Relaxed structures from a DFT study of the Cu vacancy at the 1/2⟨110⟩ edge dislocation in Cu (Fm-3m)

They can include metastable forms and reference structures, such as a clean host or a free molecule. Learned potentials proposed many of the starting structures, and made any amorphous part.

The defect in the dipole's cell (Cu743), relaxed in PBEsol with the first 502 atoms held:
743
Lattice="39.2928 0 0 0.0652 24.6673 2.1821 0 0 8.7284" pbc="T T T"
Cu 12.999 1.242 0.629
Cu 15.63 1.194 0.639
Cu 18.799 7.198 0.646
Cu 26.096 0.787 0.714
Cu 28.706 0.751 0.716
Cu 31.32 0.75 0.717
Cu 33.928 0.782 0.716
Cu 23.487 0.863 0.704
Cu 36.534 0.855 0.705
Cu 20.872 0.974 0.684
Cu 39.145 0.963 0.687
Cu 18.251 1.096 0.66
Cu 4.413 7.314 0.707
Cu 16.393 7.328 0.745
Cu 6.801 7.376 0.841
Cu 14.007 7.36 0.882
Cu 9.194 7.347 0.952
Cu 11.606 7.337 0.968
Cu 11.69 3.262 1.247
Cu 1.09 3.043 1.344
Cu 19.637 3.057 1.338
Cu 3.714 3.163 1.313
Cu 6.355 3.248 1.277
Cu 14.358 3.248 1.267
Cu 17.007 3.177 1.303
Cu 9.016 3.266 1.251
Cu 25.071 9.005 1.345
Cu 27.552 8.967 1.328
Cu 30.038 8.955 1.322
Cu 32.524 8.962 1.328
Cu 35.009 8.998 1.342
Cu 27.433 2.8 1.384
Cu 30.016 2.782 1.385
Cu 32.599 2.797 1.386
Cu 35.184 2.846 1.381
Cu 22.25 2.94 1.364
Cu 24.846 2.852 1.379
Cu 37.776 2.931 1.367
Cu 22.6 9.085 1.366
Cu 37.483 9.075 1.36
Cu 0.648 9.191 1.385
Cu 20.147 9.207 1.397
Cu 17.708 9.346 1.448
Cu 25.18 15.216 1.362
Cu 34.923 15.206 1.37
Cu 22.742 15.31 1.433
Cu 15.269 9.433 1.52
Cu 20.303 15.45 1.482
Cu 17.848 15.568 1.511
Cu 12.832 9.444 1.587
Cu 10.356 5.27 1.825
Cu 13.034 5.269 1.841
Cu 4.961 5.233 1.935
Cu 15.742 5.24 1.909
Cu 7.671 5.276 1.856
Cu 28.846 17.306 1.912
Cu 31.258 17.299 1.918
Cu 21.044 5.02 2.031
Cu 38.989 5.01 2.039
Cu 2.3 5.124 2.001
Cu 18.425 5.138 1.986
Cu 26.448 17.282 2.005
Cu 33.654 17.268 2.021
Cu 28.745 4.833 2.072
Cu 31.298 4.831 2.073
Cu 23.625 4.925 2.056
Cu 26.189 4.862 2.068
Cu 33.853 4.858 2.071
Cu 36.414 4.918 2.061
Cu 28.811 11.034 2.053
Cu 31.277 11.031 2.054
Cu 33.744 11.046 2.075
Cu 23.883 11.112 2.106
Cu 26.346 11.054 2.075
Cu 36.209 11.102 2.103
Cu 21.429 11.22 2.137
Cu 24.061 17.325 2.143
Cu 18.982 11.357 2.171
Cu 16.533 11.468 2.212
Cu 21.652 17.459 2.234
Cu 27.432 23.404 2.246
Cu 30.076 23.39 2.249
Cu 32.718 23.4 2.246
Cu 24.803 23.457 2.235
Cu 35.344 23.451 2.234
Cu 22.181 23.559 2.213
Cu 19.561 23.681 2.189
Cu 16.947 23.789 2.17
Cu 19.193 17.585 2.266
Cu 14.316 1.224 2.814
Cu 16.941 1.15 2.831
Cu 24.998 6.94 2.784
Cu 27.512 6.899 2.781
Cu 30.03 6.886 2.78
Cu 32.547 6.896 2.782
Cu 35.064 6.934 2.784
Cu 22.495 7.017 2.787
Cu 37.572 7.008 2.784
Cu 0.765 7.115 2.794
Cu 20.02 7.13 2.805
Cu 3.209 7.248 2.841
Cu 25.143 13.148 2.826
Cu 27.597 13.119 2.782
Cu 30.048 13.114 2.764
Cu 32.5 13.112 2.784
Cu 34.956 13.138 2.828
Cu 30.013 0.746 2.898
Cu 24.791 0.82 2.893
Cu 27.4 0.765 2.898
Cu 32.625 0.761 2.899
Cu 35.231 0.814 2.894
Cu 22.18 0.915 2.877
Cu 37.838 0.906 2.879
Cu 19.562 1.036 2.854
Cu 17.591 7.269 2.869
Cu 22.69 13.235 2.871
Cu 20.244 13.369 2.907
Cu 17.794 13.494 2.938
Cu 5.608 7.36 2.953
Cu 15.2 7.36 2.996
Cu 20.692 19.578 3.042
Cu 18.099 19.684 3.009
Cu 12.81 7.347 3.118
Cu 7.995 7.365 3.088
Cu 23.334 19.458 3.099
Cu 10.399 7.336 3.155
Cu 26.039 19.384 3.182
Cu 28.735 19.375 3.229
Cu 31.409 19.37 3.226
Cu 34.108 19.375 3.173
Cu 7.683 3.263 3.444
Cu 10.353 3.264 3.428
Cu 13.026 3.259 3.437
Cu 20.946 2.996 3.534
Cu 39.077 2.984 3.539
Cu 2.4 3.104 3.512
Cu 18.324 3.12 3.504
Cu 5.032 3.214 3.477
Cu 15.685 3.222 3.467
Cu 23.833 9.04 3.537
Cu 26.311 8.982 3.518
Cu 28.795 8.958 3.506
Cu 31.281 8.956 3.506
Cu 33.767 8.975 3.517
Cu 36.248 9.031 3.533
Cu 26.4 15.2 3.506
Cu 28.835 15.202 3.456
Cu 31.267 15.197 3.458
Cu 33.703 15.189 3.514
Cu 26.14 2.821 3.565
Cu 28.725 2.787 3.567
Cu 31.308 2.786 3.568
Cu 33.891 2.817 3.567
Cu 23.549 2.892 3.555
Cu 36.479 2.884 3.558
Cu 21.371 9.142 3.562
Cu 38.715 9.129 3.553
Cu 18.926 9.278 3.602
Cu 36.143 15.245 3.589
Cu 23.96 15.253 3.582
Cu 21.523 15.38 3.643
Cu 14.05 9.445 3.74
Cu 16.489 9.4 3.664
Cu 19.077 15.513 3.68
Cu 16.613 15.611 3.704
Cu 22.108 21.536 3.732
Cu 19.487 21.659 3.703
Cu 16.885 21.76 3.683
Cu 24.745 21.429 3.769
Cu 27.402 21.386 3.801
Cu 30.075 21.38 3.811
Cu 32.746 21.379 3.798
Cu 35.399 21.422 3.766
Cu 9.018 5.274 4.016
Cu 11.693 5.269 4.009
Cu 17.093 5.196 4.133
Cu 6.315 5.265 4.074
Cu 14.385 5.262 4.051
Cu 27.644 17.294 4.13
Cu 30.053 17.308 4.084
Cu 32.459 17.282 4.141
Cu 24.909 4.889 4.246
Cu 35.132 4.884 4.25
Cu 22.338 4.968 4.228
Cu 37.699 4.961 4.234
Cu 0.993 5.065 4.204
Cu 19.741 5.077 4.194
Cu 3.622 5.183 4.154
Cu 27.579 11.041 4.244
Cu 30.044 11.031 4.232
Cu 32.511 11.035 4.245
Cu 27.468 4.844 4.253
Cu 30.021 4.828 4.255
Cu 32.575 4.841 4.255
Cu 25.114 11.077 4.273
Cu 34.978 11.068 4.271
Cu 37.438 11.149 4.3
Cu 22.654 11.16 4.304
Cu 20.205 11.288 4.336
Cu 25.255 17.287 4.257
Cu 34.846 17.277 4.274
Cu 15.642 23.831 4.346
Cu 17.758 11.419 4.373
Cu 15.305 11.501 4.418
Cu 22.862 17.388 4.38
Cu 20.428 17.526 4.438
Cu 26.115 23.425 4.424
Cu 28.753 23.394 4.43
Cu 31.399 23.391 4.43
Cu 34.033 23.419 4.424
Cu 23.492 23.503 4.407
Cu 36.653 23.495 4.406
Cu 20.87 23.62 4.383
Cu 18.253 23.739 4.361
Cu 17.949 17.636 4.453
Cu 20.872 0.974 5.048
Cu 18.251 1.096 5.024
Cu 12.999 1.242 4.993
Cu 15.63 1.194 5.003
Cu 26.254 6.915 4.964
Cu 28.771 6.889 4.962
Cu 31.288 6.888 4.963
Cu 33.806 6.911 4.966
Cu 23.744 6.974 4.967
Cu 36.32 6.966 4.966
Cu 21.253 7.069 4.975
Cu 38.819 7.058 4.969
Cu 1.993 7.179 4.992
Cu 18.799 7.198 5.011
Cu 26.37 13.128 4.984
Cu 28.823 13.116 4.951
Cu 31.274 13.112 4.952
Cu 33.728 13.119 4.987
Cu 23.916 13.183 5.031
Cu 36.183 13.174 5.033
Cu 26.096 0.787 5.079
Cu 28.706 0.751 5.08
Cu 31.32 0.75 5.081
Cu 33.928 0.782 5.08
Cu 23.487 0.863 5.068
Cu 36.534 0.855 5.07
Cu 39.145 0.963 5.051
Cu 4.413 7.314 5.071
Cu 16.393 7.328 5.109
Cu 21.467 13.3 5.072
Cu 19.02 13.436 5.105
Cu 16.565 13.54 5.136
Cu 6.801 7.376 5.206
Cu 14.007 7.36 5.246
Cu 22.005 19.517 5.248
Cu 19.391 19.634 5.205
Cu 16.812 19.727 5.182
Cu 9.194 7.347 5.316
Cu 11.606 7.337 5.332
Cu 24.681 19.411 5.322
Cu 35.464 19.403 5.313
Cu 27.392 19.376 5.395
Cu 30.071 19.374 5.415
Cu 32.754 19.367 5.389
Cu 6.355 3.248 5.641
Cu 14.358 3.248 5.632
Cu 9.016 3.266 5.615
Cu 11.69 3.262 5.612
Cu 30.051 15.202 5.632
Cu 27.433 2.8 5.749
Cu 35.184 2.846 5.746
Cu 22.25 2.94 5.728
Cu 24.846 2.852 5.743
Cu 37.776 2.931 5.731
Cu 1.09 3.043 5.708
Cu 19.637 3.057 5.702
Cu 3.714 3.163 5.677
Cu 17.007 3.177 5.668
Cu 25.071 9.005 5.709
Cu 27.552 8.967 5.693
Cu 30.038 8.955 5.686
Cu 32.524 8.962 5.692
Cu 35.009 8.998 5.707
Cu 22.6 9.085 5.73
Cu 37.483 9.075 5.724
Cu 25.18 15.216 5.727
Cu 27.619 15.199 5.657
Cu 32.484 15.189 5.662
Cu 34.923 15.206 5.734
Cu 30.016 2.782 5.75
Cu 32.599 2.797 5.75
Cu 0.648 9.191 5.75
Cu 20.147 9.207 5.761
Cu 17.708 9.346 5.812
Cu 22.742 15.31 5.798
Cu 20.303 15.45 5.846
Cu 15.269 9.433 5.884
Cu 17.848 15.568 5.875
Cu 23.424 21.477 5.933
Cu 20.795 21.598 5.898
Cu 18.184 21.713 5.874
Cu 12.832 9.444 5.951
Cu 26.071 21.399 5.969
Cu 28.737 21.382 5.991
Cu 31.411 21.378 5.99
Cu 34.075 21.391 5.966
Cu 7.671 5.276 6.22
Cu 10.356 5.27 6.189
Cu 13.034 5.268 6.205
Cu 18.425 5.138 6.35
Cu 4.961 5.233 6.299
Cu 15.742 5.24 6.273
Cu 28.846 17.306 6.276
Cu 31.258 17.299 6.282
Cu 28.745 4.833 6.436
Cu 31.298 4.831 6.437
Cu 23.625 4.925 6.421
Cu 26.189 4.862 6.432
Cu 33.853 4.858 6.435
Cu 36.414 4.918 6.425
Cu 21.044 5.02 6.395
Cu 38.989 5.01 6.403
Cu 2.3 5.124 6.365
Cu 28.811 11.034 6.417
Cu 31.277 11.031 6.418
Cu 33.744 11.046 6.439
Cu 26.346 11.054 6.439
Cu 26.448 17.282 6.369
Cu 33.654 17.268 6.385
Cu 23.883 11.112 6.471
Cu 36.209 11.102 6.468
Cu 21.429 11.22 6.501
Cu 18.982 11.357 6.535
Cu 24.061 17.325 6.507
Cu 16.947 23.789 6.534
Cu 16.533 11.468 6.577
Cu 21.652 17.459 6.599
Cu 19.193 17.585 6.631
Cu 27.432 23.404 6.61
Cu 30.076 23.39 6.613
Cu 32.718 23.4 6.61
Cu 24.803 23.457 6.599
Cu 35.344 23.451 6.598
Cu 22.181 23.559 6.577
Cu 19.561 23.681 6.553
Cu 24.998 6.94 7.148
Cu 27.512 6.899 7.145
Cu 30.03 6.886 7.144
Cu 32.547 6.896 7.146
Cu 35.064 6.934 7.148
Cu 37.572 7.008 7.148
Cu 27.597 13.119 7.146
Cu 30.049 13.114 7.128
Cu 32.5 13.112 7.148
Cu 22.18 0.915 7.241
Cu 37.838 0.906 7.243
Cu 19.562 1.036 7.218
Cu 14.316 1.224 7.178
Cu 16.941 1.15 7.195
Cu 22.495 7.017 7.151
Cu 0.765 7.115 7.157
Cu 20.02 7.13 7.168
Cu 3.209 7.248 7.204
Cu 17.591 7.269 7.233
Cu 25.143 13.148 7.19
Cu 34.956 13.138 7.192
Cu 22.69 13.235 7.235
Cu 30.013 0.746 7.262
Cu 24.791 0.82 7.256
Cu 27.4 0.765 7.262
Cu 32.625 0.761 7.263
Cu 35.231 0.814 7.258
Cu 5.608 7.36 7.316
Cu 20.244 13.369 7.271
Cu 17.794 13.494 7.303
Cu 15.2 7.36 7.36
Cu 20.692 19.578 7.406
Cu 18.099 19.684 7.374
Cu 10.399 7.336 7.519
Cu 12.809 7.347 7.482
Cu 7.995 7.365 7.452
Cu 26.039 19.384 7.546
Cu 34.108 19.375 7.537
Cu 23.334 19.458 7.463
Cu 28.735 19.375 7.593
Cu 31.409 19.37 7.59
Cu 5.032 3.214 7.841
Cu 15.685 3.222 7.83
Cu 7.683 3.263 7.808
Cu 10.353 3.264 7.792
Cu 13.026 3.259 7.801
Cu 28.835 15.202 7.82
Cu 31.267 15.197 7.823
Cu 26.14 2.821 7.929
Cu 28.725 2.787 7.931
Cu 31.308 2.786 7.932
Cu 33.891 2.817 7.931
Cu 23.549 2.892 7.919
Cu 36.479 2.884 7.921
Cu 20.946 2.996 7.898
Cu 39.077 2.984 7.902
Cu 2.4 3.104 7.875
Cu 18.324 3.12 7.868
Cu 23.833 9.04 7.901
Cu 26.311 8.982 7.882
Cu 28.795 8.958 7.869
Cu 31.281 8.956 7.869
Cu 33.767 8.975 7.881
Cu 36.248 9.031 7.896
Cu 21.371 9.142 7.926
Cu 38.715 9.129 7.917
Cu 26.4 15.2 7.871
Cu 33.703 15.189 7.878
Cu 23.96 15.253 7.947
Cu 18.926 9.278 7.965
Cu 16.489 9.4 8.028
Cu 36.143 15.245 7.954
Cu 21.523 15.379 8.007
Cu 19.077 15.513 8.045
Cu 16.885 21.76 8.048
Cu 14.05 9.445 8.104
Cu 16.613 15.611 8.069
Cu 24.745 21.429 8.134
Cu 35.399 21.422 8.13
Cu 22.108 21.536 8.097
Cu 19.487 21.659 8.067
Cu 27.402 21.386 8.165
Cu 30.075 21.38 8.176
Cu 32.746 21.379 8.162
Cu 6.315 5.265 8.438
Cu 9.018 5.274 8.38
Cu 11.693 5.269 8.373
Cu 14.385 5.262 8.414
Cu 30.053 17.308 8.448
Cu 3.622 5.183 8.518
Cu 17.093 5.196 8.497
Cu 27.644 17.294 8.494
Cu 32.459 17.282 8.506
Cu 27.468 4.844 8.616
Cu 30.021 4.828 8.618
Cu 32.575 4.841 8.619
Cu 24.909 4.889 8.609
Cu 35.132 4.884 8.613
Cu 22.338 4.968 8.592
Cu 37.699 4.961 8.597
Cu 0.993 5.065 8.568
Cu 19.741 5.077 8.558
Cu 27.579 11.041 8.608
Cu 30.044 11.031 8.596
Cu 32.511 11.035 8.608
Cu 25.114 11.077 8.637
Cu 34.978 11.068 8.635
Cu 25.255 17.287 8.622
Cu 34.846 17.277 8.638
Cu 37.438 11.149 8.663
Cu 22.654 11.16 8.668
Cu 20.205 11.288 8.699
Cu 17.758 11.419 8.737
Cu 22.862 17.388 8.744
Cu 20.87 23.62 8.748
Cu 18.253 23.739 8.725
Cu 15.642 23.831 8.711
Cu 15.305 11.501 8.782
Cu 20.428 17.526 8.803
Cu 17.949 17.636 8.818
Cu 26.115 23.425 8.789
Cu 28.753 23.394 8.795
Cu 31.399 23.391 8.795
Cu 34.033 23.419 8.789
Cu 23.492 23.503 8.771
Cu 36.653 23.495 8.771
Cu 26.254 6.915 9.328
Cu 28.771 6.889 9.326
Cu 31.288 6.888 9.327
Cu 33.806 6.911 9.329
Cu 23.744 6.974 9.331
Cu 36.32 6.966 9.33
Cu 21.253 7.069 9.338
Cu 38.819 7.058 9.332
Cu 26.37 13.128 9.349
Cu 28.823 13.116 9.315
Cu 31.274 13.112 9.317
Cu 1.993 7.179 9.356
Cu 33.728 13.119 9.352
Cu 23.916 13.183 9.396
Cu 36.183 13.174 9.398
Cu 21.467 13.3 9.436
Cu 19.02 13.436 9.47
Cu 16.565 13.54 9.501
Cu 16.812 19.727 9.546
Cu 22.005 19.517 9.613
Cu 19.391 19.634 9.57
Cu 24.681 19.411 9.687
Cu 35.464 19.403 9.677
Cu 27.392 19.376 9.76
Cu 30.071 19.374 9.78
Cu 32.754 19.367 9.753
Cu 27.619 15.199 10.022
Cu 30.051 15.202 9.997
Cu 32.484 15.189 10.027
Cu 18.184 21.713 10.239
Cu 26.071 21.399 10.334
Cu 34.075 21.391 10.331
Cu 23.424 21.477 10.297
Cu 20.795 21.598 10.263
Cu 28.737 21.382 10.356
Cu 31.411 21.378 10.355
Cu 5.089 1.184 0.644
Cu 7.713 1.24 0.632
Cu 10.354 1.254 0.627
Cu 2.47 1.083 0.665
Cu 3.089 9.328 1.43
Cu 37.362 15.304 1.441
Cu 5.527 9.434 1.496
Cu 0.511 15.441 1.489
Cu 2.968 15.56 1.515
Cu 5.44 15.646 1.518
Cu 15.374 15.644 1.533
Cu 7.917 15.684 1.533
Cu 12.889 15.68 1.55
Cu 10.399 9.442 1.606
Cu 7.966 9.457 1.57
Cu 10.402 15.69 1.554
Cu 38.665 11.209 2.132
Cu 1.819 11.343 2.165
Cu 4.266 11.461 2.201
Cu 6.72 11.525 2.245
Cu 36.042 17.319 2.158
Cu 38.46 17.452 2.243
Cu 37.964 23.549 2.212
Cu 1.29 23.668 2.191
Cu 3.9 23.779 2.173
Cu 6.506 23.855 2.164
Cu 9.114 23.893 2.16
Cu 11.725 23.893 2.159
Cu 14.337 23.861 2.16
Cu 9.174 11.533 2.284
Cu 11.624 11.53 2.291
Cu 14.077 11.519 2.26
Cu 1.635 17.576 2.27
Cu 4.129 17.67 2.273
Cu 6.635 17.73 2.274
Cu 14.183 17.732 2.275
Cu 16.697 17.678 2.273
Cu 9.147 17.755 2.277
Cu 11.661 17.756 2.277
Cu 3.78 1.137 2.836
Cu 6.399 1.217 2.819
Cu 9.031 1.25 2.811
Cu 11.678 1.251 2.809
Cu 1.16 1.023 2.858
Cu 37.409 13.227 2.872
Cu 0.563 13.359 2.909
Cu 3.013 13.487 2.939
Cu 5.471 13.576 2.958
Cu 7.934 13.612 2.986
Cu 10.399 13.616 3.008
Cu 12.866 13.607 2.999
Cu 15.333 13.573 2.971
Cu 0.152 19.567 3.037
Cu 2.742 19.674 3.008
Cu 5.309 19.75 3.004
Cu 7.859 19.796 2.998
Cu 10.411 19.815 2.984
Cu 12.967 19.802 2.985
Cu 15.527 19.76 2.992
Cu 36.808 19.451 3.09
Cu 1.87 9.259 3.587
Cu 4.308 9.39 3.644
Cu 38.583 15.373 3.65
Cu 6.747 9.455 3.718
Cu 1.74 15.506 3.688
Cu 4.208 15.613 3.706
Cu 6.677 15.675 3.72
Cu 9.153 15.694 3.734
Cu 11.643 15.69 3.737
Cu 14.131 15.667 3.725
Cu 38.034 21.527 3.73
Cu 1.358 21.648 3.702
Cu 3.955 21.75 3.687
Cu 6.544 21.819 3.679
Cu 14.294 21.827 3.673
Cu 9.129 21.855 3.675
Cu 11.709 21.858 3.671
Cu 9.183 9.45 3.778
Cu 11.615 9.441 3.786
Cu 0.596 11.275 4.33
Cu 7.809 23.874 4.344
Cu 10.42 23.897 4.342
Cu 13.032 23.882 4.341
Cu 3.042 11.408 4.364
Cu 5.493 11.507 4.405
Cu 7.947 11.539 4.449
Cu 37.245 17.383 4.391
Cu 0.396 17.518 4.444
Cu 39.273 23.609 4.384
Cu 2.595 23.727 4.364
Cu 5.203 23.818 4.35
Cu 10.399 11.532 4.475
Cu 12.85 11.527 4.462
Cu 2.884 17.63 4.46
Cu 5.393 17.706 4.476
Cu 7.876 17.747 4.48
Cu 12.922 17.748 4.459
Cu 15.441 17.71 4.456
Cu 10.398 17.76 4.465
Cu 2.471 1.081 5.029
Cu 5.09 1.182 5.008
Cu 7.712 1.237 4.995
Cu 10.352 1.252 4.991
Cu 38.633 13.29 5.073
Cu 1.788 13.427 5.107
Cu 4.241 13.539 5.131
Cu 6.702 13.61 5.158
Cu 9.167 13.617 5.182
Cu 11.632 13.614 5.189
Cu 14.1 13.594 5.168
Cu 38.133 19.509 5.242
Cu 1.45 19.624 5.203
Cu 4.033 19.712 5.188
Cu 6.584 19.756 5.19
Cu 9.13 19.804 5.174
Cu 11.689 19.813 5.166
Cu 14.247 19.786 5.169
Cu 3.09 9.33 5.794
Cu 37.364 15.304 5.804
Cu 5.527 9.436 5.861
Cu 7.966 9.459 5.935
Cu 0.514 15.442 5.854
Cu 2.976 15.566 5.88
Cu 15.373 15.644 5.897
Cu 5.451 15.669 5.899
Cu 7.906 15.704 5.912
Cu 10.395 15.695 5.919
Cu 12.887 15.681 5.915
Cu 36.718 21.47 5.93
Cu 39.344 21.589 5.897
Cu 2.659 21.701 5.875
Cu 5.254 21.779 5.864
Cu 7.833 21.829 5.858
Cu 13.002 21.847 5.854
Cu 15.588 21.799 5.859
Cu 10.418 21.859 5.854
Cu 10.399 9.444 5.971
Cu 38.664 11.208 6.496
Cu 1.818 11.342 6.529
Cu 36.043 17.319 6.522
Cu 3.902 23.774 6.537
Cu 6.506 23.847 6.527
Cu 9.111 23.886 6.524
Cu 11.726 23.893 6.523
Cu 14.338 23.862 6.525
Cu 4.267 11.466 6.566
Cu 6.72 11.533 6.61
Cu 9.173 11.538 6.649
Cu 14.078 11.519 6.624
Cu 38.461 17.452 6.607
Cu 1.635 17.576 6.635
Cu 4.161 17.671 6.638
Cu 14.183 17.732 6.639
Cu 16.698 17.678 6.637
Cu 9.117 17.753 6.641
Cu 11.663 17.755 6.642
Cu 37.963 23.55 6.577
Cu 1.288 23.669 6.555
Cu 11.625 11.528 6.655
Cu 1.161 1.022 7.222
Cu 3.781 1.137 7.199
Cu 6.4 1.218 7.182
Cu 9.03 1.25 7.174
Cu 11.677 1.25 7.173
Cu 37.408 13.227 7.236
Cu 0.561 13.357 7.272
Cu 3.01 13.486 7.302
Cu 5.471 13.586 7.325
Cu 15.334 13.573 7.334
Cu 7.842 19.768 7.343
Cu 10.402 19.808 7.347
Cu 12.963 19.801 7.348
Cu 7.934 13.622 7.353
Cu 10.402 13.614 7.371
Cu 12.868 13.605 7.363
Cu 0.155 19.567 7.401
Cu 2.751 19.67 7.371
Cu 5.322 19.732 7.352
Cu 15.526 19.76 7.357
Cu 36.81 19.451 7.455
Cu 1.87 9.259 7.951
Cu 4.308 9.391 8.007
Cu 38.581 15.372 8.014
Cu 6.545 21.807 8.041
Cu 9.122 21.849 8.037
Cu 14.293 21.826 8.038
Cu 11.705 21.854 8.034
Cu 11.615 9.441 8.15
Cu 6.747 9.456 8.081
Cu 9.183 9.45 8.141
Cu 1.737 15.503 8.051
Cu 4.206 15.612 8.064
Cu 6.677 15.694 8.062
Cu 9.155 15.693 8.091
Cu 11.646 15.686 8.1
Cu 14.133 15.666 8.088
Cu 38.035 21.527 8.094
Cu 1.362 21.646 8.066
Cu 3.96 21.747 8.05
Cu 0.596 11.274 8.694
Cu 3.041 11.406 8.728
Cu 39.274 23.608 8.747
Cu 2.597 23.725 8.727
Cu 5.206 23.817 8.713
Cu 7.808 23.873 8.707
Cu 10.417 23.894 8.705
Cu 13.031 23.881 8.705
Cu 5.492 11.505 8.768
Cu 7.948 11.537 8.813
Cu 10.4 11.53 8.839
Cu 12.85 11.526 8.825
Cu 37.246 17.383 8.755
Cu 0.397 17.516 8.808
Cu 2.886 17.625 8.814
Cu 5.396 17.705 8.797
Cu 7.878 17.744 8.801
Cu 12.922 17.746 8.823
Cu 15.442 17.709 8.82
Cu 10.398 17.755 8.818
Cu 38.632 13.29 9.437
Cu 1.785 13.424 9.471
Cu 4.237 13.535 9.495
Cu 6.702 13.599 9.519
Cu 9.17 13.613 9.546
Cu 14.101 13.594 9.532
Cu 4.035 19.713 9.544
Cu 6.586 19.774 9.535
Cu 9.127 19.804 9.529
Cu 11.685 19.81 9.528
Cu 14.245 19.785 9.533
Cu 11.635 13.611 9.553
Cu 38.135 19.508 9.606
Cu 1.455 19.622 9.565
Cu 2.663 21.7 10.238
Cu 5.253 21.787 10.231
Cu 7.835 21.84 10.226
Cu 12.999 21.845 10.217
Cu 15.587 21.798 10.223
Cu 10.414 21.858 10.217
Cu 36.719 21.469 10.293
Cu 0.054 21.587 10.261
